Relaxed structures from a DFT study of gaseous SnMeF3; name: trifluoro(methyl)tin

They can include metastable forms and fragments. An ion may have rearranged or come apart. Learned potentials proposed many of the starting structures.

The neutral form of SnMeF3 (1 C, 3 F, 3 H and 1 Sn atoms, singlet), relaxed in ωB97X-D3(BJ):
8
pbc="F F F"
Sn -0.056 -0.437 -0.77
C 0.076 0.595 1.049
H 1.068 0.439 1.469
H -0.09 1.655 0.862
H -0.684 0.21 1.727
F -1.777 -0.382 -1.574
F 1.117 0.211 -2.117
F 0.345 -2.29 -0.646

The cation of SnMeF3 (1 C, 3 F, 3 H and 1 Sn atoms, charge +1, doublet), relaxed in ωB97X-D3(BJ):
8
pbc="F F F"
Sn 0.004 -0.652 -0.926
C -0.005 0.735 1.046
H 0.644 0.099 1.65
H 0.421 1.623 0.576
H -1.082 0.699 1.219
F -1.815 -0.704 -1.299
F 1.064 0.393 -2.037
F 0.77 -2.193 -0.228

The anion of SnMeF3 (1 C, 3 F, 3 H and 1 Sn atoms, charge -1, doublet), relaxed in ωB97X-D3(BJ):
8
pbc="F F F"
Sn 0.346 -0.681 -0.829
C 0.043 0.584 0.894
H 0.947 0.629 1.505
H -0.212 1.585 0.544
H -0.774 0.164 1.485
F -1.428 -0.604 -1.68
F 1.13 0.776 -2.045
F -0.053 -2.454 0.125
